Relaxed structures: In0.5625Al0.4375As/In0.0625Al0.9375As on In0.55Ga0.45As(001)

Each layer is strained to the substrate's lattice, and an alloy is one quasirandom cell.

A superlattice of the two layers (Al33As48In15), relaxed in r2SCAN:
96
Lattice="8.3297 0 0 0 8.3297 0 0 0 34.1568" pbc="T T T"
Al 4.183 4.18 0.82
In 8.307 4.178 0.777
In 4.186 8.315 0.831
In 8.306 8.313 0.821
As 2.168 4.258 2.22
As 6.159 4.163 2.3
As 2.078 8.24 2.376
As 6.249 0.005 2.457
Al 6.235 2.134 3.737
Al 2.093 6.196 3.723
Al 6.235 6.199 3.72
In 2.093 2.135 3.766
As 4.167 6.141 5.084
As 8.325 6.131 5.066
As 4.285 2.182 5.214
As 8.211 2.189 5.194
Al 4.198 4.201 6.605
Al 8.295 4.2 6.601
In 4.202 8.289 6.603
In 8.287 8.289 6.603
As 2.083 4.171 7.902
As 6.246 4.284 8.02
As 2.088 0.004 8.108
As 6.235 8.226 8.228
In 2.103 2.149 9.586
In 6.231 2.145 9.586
In 2.101 6.191 9.586
Al 6.233 6.195 9.585
As 8.22 6.22 11.006
As 0.001 2.096 11.127
As 4.28 6.13 11.081
As 4.168 2.192 11.201
Al 4.201 4.2 12.608
In 4.203 8.289 12.602
In 8.287 8.284 12.619
In 8.289 4.199 12.653
As 2.201 4.291 14.027
As 2.086 8.212 14.135
As 6.12 4.17 14.158
As 6.239 8.327 14.264
In 2.123 2.119 15.509
Al 2.124 6.214 15.548
Al 6.204 2.115 15.554
Al 6.207 6.216 15.563
As 0.004 6.124 16.847
As 8.24 2.201 16.921
As 4.163 6.248 16.987
As 4.254 2.081 17.059
In 8.318 8.309 18.32
Al 4.178 4.18 18.378
Al 8.316 4.181 18.362
Al 4.179 8.316 18.382
As 2.079 4.166 19.728
As 6.25 4.183 19.76
As 2.166 8.328 19.797
As 6.165 8.314 19.828
Al 2.093 2.096 21.119
Al 6.237 2.097 21.126
Al 2.094 6.234 21.124
Al 6.237 6.235 21.155
As 0.002 2.081 22.475
As 4.163 2.091 22.494
As 0.008 6.249 22.486
As 4.158 6.239 22.506
Al 0.003 4.163 23.844
Al 4.163 4.163 23.848
Al 0.003 0.002 23.85
Al 4.162 0.002 23.854
As 2.081 0.001 25.222
As 6.249 0 25.218
As 2.092 4.164 25.199
As 6.239 4.164 25.195
Al 2.095 2.095 26.566
Al 6.235 2.095 26.566
Al 2.095 6.235 26.567
Al 6.235 6.235 26.567
As 4.164 2.081 27.948
As 0.002 2.17 27.883
As 0.001 6.159 27.888
As 4.164 6.249 27.954
Al 4.163 0.003 29.326
Al 0.003 4.161 29.326
Al 4.163 4.161 29.316
In 0.003 0.002 29.368
As 2.089 4.161 30.697
As 6.242 4.157 30.683
As 2.206 0.002 30.814
As 6.125 0.008 30.801
Al 2.122 2.111 32.114
Al 6.209 2.113 32.108
Al 2.123 6.217 32.103
Al 6.212 6.217 32.073
As 8.328 2.07 33.385
As 8.316 6.258 33.351
As 4.168 2.191 33.523
As 4.185 6.136 33.488
